Relaxed structures: Amm2 BaTiO3(010) on Imma Ca3GeO(121)

3 cells of BaTiO3(010) on 1 of Ca3GeO(121), with [10-1] along [1-11]; the film is strained by −3.4% and −4.3% in the plane and +2.2% along its normal. The learned potential PET-MAD placed the film on the substrate, for up to three pairs of terminations. DFT then relaxed up to 6 Å on each side of the interface, with the rest of the substrate held and the rest of the film rigid, and the same atoms of each slab alone.

The interface (21 Ba, 42 Ca, 14 Ge, 77 O and 21 Ti atoms), relaxed in r2SCAN+rVV10:
175
Lattice="6.6461 0 0 -0.0313 9.4113 0 0 0 57.6" pbc="T T F"
Ca 2.297 4.643 6.809
Ca 4.377 9.365 6.808
Ca 0.107 2.274 8.034
O 0.316 4.644 8.001
Ca 6.579 6.981 7.955
O 6.353 9.334 7.995
Ge 3.337 2.275 8.161
Ge 3.364 6.976 8.182
Ca 4.92 4.598 9.433
Ca 1.767 9.238 9.432
Ca 1.558 4.779 9.918
Ca 5.13 9.374 9.923
Ca 3.22 2.295 11.243
Ge 0.037 2.292 11.34
Ge 0.017 7.008 11.345
O 3.377 4.636 11.365
Ca 3.469 7.001 11.433
O 3.302 9.364 11.365
Ca 1.525 9.361 12.848
Ca 5.152 4.454 12.851
Ca 4.88 0.153 13.136
Ca 1.83 4.657 13.139
Ca 6.513 7.014 14.51
Ge 3.346 2.315 14.659
O 0.019 4.662 14.655
Ge 3.339 7.008 14.65
O 0.004 9.367 14.655
Ca 0.172 2.309 14.8
Ca 4.855 4.667 16.171
Ca 1.804 9.17 16.174
Ca 1.533 4.869 16.459
Ca 5.129 9.373 16.462
Ca 3.197 2.319 17.833
Ge 0.023 2.313 17.974
O 3.334 4.673 17.978
Ge -0.002 7.032 17.982
O 3.318 9.378 17.978
Ca 3.471 7.026 18.123
Ca 5.134 4.476 19.497
Ca 1.507 9.383 19.494
Ca 4.863 0.175 19.782
Ca 1.813 4.679 19.785
Ca 6.495 7.036 21.156
Ge 3.328 2.337 21.306
O 0.002 4.684 21.301
Ge 3.321 7.03 21.297
O -0.014 9.389 21.301
Ca 0.154 2.331 21.446
Ca 4.837 4.689 22.817
Ca 1.787 9.192 22.82
Ca 1.515 4.891 23.105
Ca 5.111 9.395 23.108
Ge 6.614 7.051 24.529
Ge 0.003 2.347 24.564
Ca 3.202 2.325 24.569
O 3.295 4.726 24.568
O 3.313 9.361 24.571
Ca 3.433 7.055 24.697
Ca 5.14 4.661 26.013
Ca 1.519 9.265 26.169
Ca 1.678 4.851 26.524
Ca 4.888 -0.001 26.605
Ge 3.231 2.266 27.571
O 0.148 0.02 27.931
Ca 0.134 2.348 27.932
O 6.386 4.67 27.905
Ge 3.257 7.102 27.86
Ca 6.464 7.069 28.441
Ca 4.295 4.564 28.945
Ca 1.811 9.25 29.522
O 0.036 7.815 30.626
O 1.801 1.635 30.933
O 4.131 4.826 31.034
O 2.142 8.666 31.915
Ba 4.225 7.201 31.98
O 4.222 2.392 32.127
Ba 1.913 4.027 32.067
O 6.464 5.53 32.138
Ba 6.301 0.885 32.188
Ti 0.778 7.231 32.233
Ti 2.9 1.024 32.314
Ti 5.143 4.124 32.396
O 2.02 6.402 33.48
O 6.399 7.988 33.508
O 4.146 0.086 33.583
O 6.389 3.198 33.556
O 1.915 1.653 33.662
O 4.175 4.801 33.714
O 6.356 0.898 35.024
O 1.912 4.051 35.003
O 4.152 7.174 35.025
Ti 0.757 2.518 35.149
Ba 4.113 2.481 35.149
Ba 6.351 5.646 35.118
Ti 2.979 5.657 35.13
Ba 1.888 8.749 35.118
Ti 5.148 8.794 35.133
O 4.132 0.123 36.486
O 1.902 1.708 36.54
O 6.335 3.275 36.485
O 4.107 4.848 36.541
O 1.903 6.41 36.473
O 6.322 7.978 36.524
Ba 6.322 0.938 38.004
Ti 2.959 0.984 38.005
O 4.143 2.466 38.005
Ba 1.881 4.075 38.004
Ti 5.164 4.121 38.005
O 6.348 5.604 38.005
Ba 4.086 7.212 38.004
Ti 0.722 7.258 38.005
O 1.907 8.741 38.005
O 1.935 1.671 39.438
O 4.14 4.809 39.438
O 6.345 7.946 39.438
O 4.154 0.103 39.469
O 6.359 3.24 39.469
O 1.918 6.377 39.469
O 6.364 0.898 40.902
Ba 4.101 2.506 40.901
Ti 0.738 2.553 40.902
O 1.923 4.035 40.902
Ba 6.306 5.644 40.901
Ti 2.943 5.69 40.902
O 4.128 7.172 40.902
Ba 1.865 8.781 40.901
Ti 5.148 8.827 40.902
O 4.156 0.103 42.335
O 6.361 3.24 42.335
O 1.92 6.377 42.335
O 1.934 1.671 42.366
O 4.139 4.809 42.366
O 6.344 7.946 42.366
Ba 6.322 0.938 43.797
Ti 2.959 0.984 43.798
O 4.143 2.466 43.798
Ba 1.881 4.075 43.797
Ti 5.164 4.121 43.798
O 6.348 5.604 43.798
Ba 4.086 7.212 43.797
Ti 0.722 7.258 43.798
O 1.907 8.741 43.798
O 1.935 1.671 45.231
O 4.14 4.809 45.231
O 6.345 7.946 45.231
O 4.154 0.103 45.262
O 6.359 3.24 45.262
O 1.918 6.377 45.262
O 6.371 0.889 46.696
Ti 0.71 2.541 46.712
Ba 4.103 2.494 46.66
O 1.93 4.027 46.696
Ba 6.308 5.631 46.66
Ti 2.915 5.678 46.712
O 4.135 7.164 46.696
Ba 1.867 8.768 46.66
Ti 5.12 8.816 46.712
O 1.926 1.68 48.112
O 4.131 4.817 48.112
O 6.336 7.954 48.112
O 4.194 0.082 48.158
O 6.398 3.219 48.158
O 1.957 6.356 48.158
Ti 2.855 1.024 49.508
Ti 5.06 4.162 49.508
Ti 0.619 7.299 49.508
O 4.259 2.386 49.638
O 6.464 5.523 49.638
O 2.023 8.66 49.638
Ba 6.34 0.909 49.769
Ba 1.899 4.046 49.769
Ba 4.104 7.183 49.769
O 1.896 1.705 50.812
O 4.101 4.842 50.812
O 6.306 7.979 50.812

The strained slab of Amm2 BaTiO3(010) alone (21 Ba, 63 O and 21 Ti atoms), relaxed in r2SCAN+rVV10:
105
Lattice="6.6461 0 0 -0.0313 9.4113 0 0 0 33.6" pbc="T T F"
O 1.852 1.719 6.899
O 4.057 4.856 6.899
O 6.262 7.993 6.899
Ba 6.308 0.918 7.952
Ba 1.866 4.055 7.952
Ba 4.071 7.192 7.952
O 4.223 2.394 8.061
O 6.428 5.531 8.061
O 1.986 8.668 8.061
Ti 2.825 1.034 8.184
Ti 5.03 4.172 8.184
Ti 0.589 7.309 8.184
O 4.163 0.087 9.538
O 6.368 3.224 9.538
O 1.927 6.362 9.538
O 1.9 1.685 9.594
O 4.105 4.822 9.594
O 6.31 7.96 9.594
O 6.341 0.896 11.004
Ti 0.682 2.547 10.995
Ba 4.075 2.499 11.028
O 1.9 4.033 11.004
Ba 6.28 5.636 11.028
Ti 2.887 5.684 10.995
O 4.105 7.17 11.004
Ba 1.838 8.773 11.028
Ti 5.092 8.822 10.995
O 4.108 0.125 12.416
O 6.313 3.262 12.416
O 1.872 6.399 12.416
O 1.895 1.688 12.49
O 4.1 4.825 12.49
O 6.305 7.962 12.49
Ba 6.288 0.938 13.902
Ti 2.925 0.984 13.903
O 4.109 2.466 13.903
Ba 1.847 4.075 13.902
Ti 5.13 4.121 13.903
O 6.314 5.604 13.903
Ba 4.051 7.212 13.902
Ti 0.688 7.258 13.903
O 1.873 8.741 13.903
O 1.901 1.671 15.336
O 4.106 4.809 15.336
O 6.311 7.946 15.336
O 4.12 0.103 15.367
O 6.325 3.24 15.367
O 1.884 6.377 15.367
O 6.33 0.898 16.799
Ba 4.067 2.506 16.798
Ti 0.704 2.553 16.799
O 1.889 4.035 16.799
Ba 6.272 5.644 16.798
Ti 2.909 5.69 16.799
O 4.093 7.172 16.799
Ba 1.831 8.781 16.798
Ti 5.114 8.827 16.799
O 4.122 0.103 18.232
O 6.327 3.24 18.232
O 1.886 6.377 18.232
O 1.9 1.671 18.263
O 4.105 4.809 18.263
O 6.309 7.946 18.263
Ba 6.288 0.938 19.695
Ti 2.925 0.984 19.696
O 4.109 2.466 19.696
Ba 1.847 4.075 19.695
Ti 5.13 4.121 19.696
O 6.314 5.604 19.696
Ba 4.051 7.212 19.695
Ti 0.688 7.258 19.696
O 1.873 8.741 19.696
O 1.901 1.671 21.129
O 4.106 4.809 21.129
O 6.311 7.946 21.129
O 4.12 0.103 21.16
O 6.325 3.24 21.16
O 1.884 6.377 21.16
O 6.337 0.889 22.594
Ti 0.676 2.541 22.609
Ba 4.069 2.494 22.557
O 1.895 4.027 22.594
Ba 6.274 5.631 22.557
Ti 2.881 5.678 22.609
O 4.1 7.164 22.594
Ba 1.833 8.768 22.557
Ti 5.086 8.816 22.609
O 1.892 1.68 24.01
O 4.097 4.817 24.01
O 6.302 7.954 24.01
O 4.159 0.082 24.056
O 6.364 3.219 24.056
O 1.923 6.356 24.056
Ti 2.821 1.024 25.406
Ti 5.026 4.162 25.406
Ti 0.585 7.299 25.406
O 4.225 2.386 25.536
O 6.43 5.523 25.536
O 1.988 8.66 25.536
Ba 6.306 0.909 25.666
Ba 1.865 4.046 25.666
Ba 4.07 7.183 25.666
O 1.862 1.705 26.71
O 4.067 4.842 26.71
O 6.272 7.979 26.71

The interface (21 Ba, 42 Ca, 14 Ge, 77 O and 21 Ti atoms), relaxed in r2SCAN+rVV10:
175
Lattice="6.6461 0 0 -0.0313 9.4113 0 0 0 57.6" pbc="T T F"
Ca 4.326 4.63 6.852
Ca 2.362 9.367 6.857
O 6.334 4.663 8.022
Ca 6.579 7.018 7.961
O 0.344 9.347 8.028
Ca 0.116 2.31 8.072
Ge 3.347 2.308 8.279
Ge 3.367 7.012 8.288
Ca 1.698 4.777 9.662
Ca 4.995 9.402 9.67
Ca 5.053 4.633 9.881
Ca 1.639 9.182 9.876
Ge 0.026 2.267 11.426
Ca 3.207 2.303 11.353
Ge 0.028 6.973 11.434
O 3.351 4.644 11.473
O 3.327 9.364 11.476
Ca 3.479 7.009 11.562
Ca 5.152 4.454 12.958
Ca 1.525 9.361 12.955
Ca 4.88 0.153 13.243
Ca 1.83 4.657 13.245
Ca 6.513 7.014 14.616
Ge 3.346 2.315 14.766
O 0.019 4.662 14.762
Ge 3.339 7.008 14.757
O 0.004 9.367 14.762
Ca 0.172 2.309 14.907
Ca 4.855 4.667 16.278
Ca 1.804 9.17 16.281
Ca 1.533 4.869 16.566
Ca 5.129 9.373 16.569
Ca 3.197 2.319 17.939
Ge 0.023 2.313 18.08
O 3.334 4.673 18.085
Ge -0.002 7.032 18.089
O 3.318 9.378 18.085
Ca 3.471 7.026 18.23
Ca 5.134 4.476 19.604
Ca 1.507 9.383 19.601
Ca 4.863 0.175 19.889
Ca 1.813 4.679 19.892
Ca 6.495 7.036 21.262
Ge 3.328 2.337 21.412
O 0.002 4.684 21.408
Ge 3.321 7.03 21.403
O -0.014 9.389 21.408
Ca 0.154 2.331 21.553
Ca 4.837 4.689 22.924
Ca 1.787 9.192 22.927
Ca 1.515 4.891 23.212
Ca 5.111 9.395 23.215
Ca 3.215 2.313 24.52
Ge 0 2.349 24.621
Ge -0.009 7.067 24.63
O 3.363 0.013 24.69
O 3.306 4.647 24.657
Ca 3.407 7.045 24.806
Ca 5.024 0.289 26.419
Ca 1.665 4.434 26.357
Ca 5.02 4.429 26.554
Ca 1.661 0.158 26.71
Ge 3.499 6.999 27.645
Ca 6.592 6.992 27.731
O 0.212 4.729 27.954
Ge 3.278 2.362 28.148
O 6.426 9.269 28.069
Ca -0.007 2.547 29.017
Ca 2.281 5.015 29.441
Ca 4.529 9.073 29.51
O 5.45 1.363 30.72
O 0.625 4.219 30.769
O 2.709 7.761 30.878
O 2.892 5.209 31.792
O 5.106 8.353 31.823
Ba 5.003 3.712 32.075
Ba 0.522 6.836 32.13
Ba 2.779 0.628 32.17
Ti 3.723 6.961 32.15
Ti 6.051 0.646 32.296
O 0.711 2.072 32.308
Ti 1.576 3.759 32.295
O 2.874 2.995 33.528
O 4.998 6.058 33.49
O 0.568 9.112 33.477
O 4.979 1.321 33.561
O 0.608 4.551 33.575
O 2.803 7.607 33.582
O 2.777 0.596 34.95
O 5.025 3.71 34.977
O 0.556 6.856 34.984
Ba 0.555 2.171 35.111
Ti 3.844 2.2 35.118
Ba 2.77 5.311 35.096
Ti 6.029 5.338 35.09
Ba 4.958 8.426 35.094
Ti 1.612 8.452 35.106
O 4.972 6.082 36.449
O 0.534 9.22 36.438
O 4.98 1.378 36.491
O 2.776 2.945 36.452
O 0.546 4.523 36.496
O 2.747 7.668 36.498
Ba 2.756 0.614 37.971
Ti 6.038 0.66 37.973
O 0.577 2.142 37.972
Ti 1.597 3.797 37.973
Ba 4.96 3.751 37.971
O 2.782 5.279 37.972
Ba 0.519 6.888 37.971
Ti 3.802 6.934 37.973
O 4.987 8.416 37.972
O 5.015 1.347 39.405
O 2.793 2.916 39.436
O 0.574 4.484 39.405
O 4.998 6.053 39.436
O 2.779 7.622 39.405
O 0.557 9.19 39.436
O 2.797 0.574 40.869
Ba 0.535 2.182 40.868
Ti 3.818 2.228 40.869
O 5.003 3.711 40.869
Ba 2.74 5.319 40.868
Ti 6.023 5.365 40.869
O 0.561 6.848 40.869
Ti 1.582 8.502 40.869
Ba 4.945 8.457 40.868
O 5.014 1.347 42.333
O 2.795 2.916 42.302
O 0.572 4.484 42.333
O 5 6.053 42.302
O 2.777 7.622 42.333
O 0.558 9.19 42.302
Ba 2.756 0.614 43.764
Ti 6.038 0.66 43.766
O 0.577 2.142 43.765
Ti 1.597 3.797 43.766
Ba 4.96 3.751 43.764
O 2.782 5.279 43.765
Ba 0.519 6.888 43.764
Ti 3.802 6.934 43.766
O 4.987 8.416 43.765
O 5.015 1.347 45.198
O 2.793 2.916 45.229
O 0.574 4.484 45.198
O 4.998 6.053 45.229
O 2.779 7.622 45.198
O 0.557 9.19 45.229
Ba 0.537 2.17 46.627
Ba 2.742 5.307 46.627
Ba 4.947 8.444 46.627
O 2.804 0.565 46.663
Ti 3.79 2.217 46.678
O 5.009 3.702 46.663
Ti 5.995 5.354 46.678
O 0.568 6.84 46.663
Ti 1.554 8.491 46.678
O 5.006 1.356 48.079
O 2.832 2.895 48.125
O 0.565 4.493 48.079
O 5.037 6.032 48.125
O 2.77 7.63 48.079
O 0.596 9.169 48.125
Ti 5.935 0.7 49.476
Ti 1.494 3.837 49.476
Ti 3.699 6.975 49.476
O 0.693 2.062 49.605
O 2.897 5.199 49.605
O 5.102 8.336 49.605
Ba 2.774 0.585 49.736
Ba 4.979 3.722 49.736
Ba 0.538 6.859 49.736
O 4.976 1.381 50.779
O 0.535 4.518 50.779
O 2.739 7.655 50.779
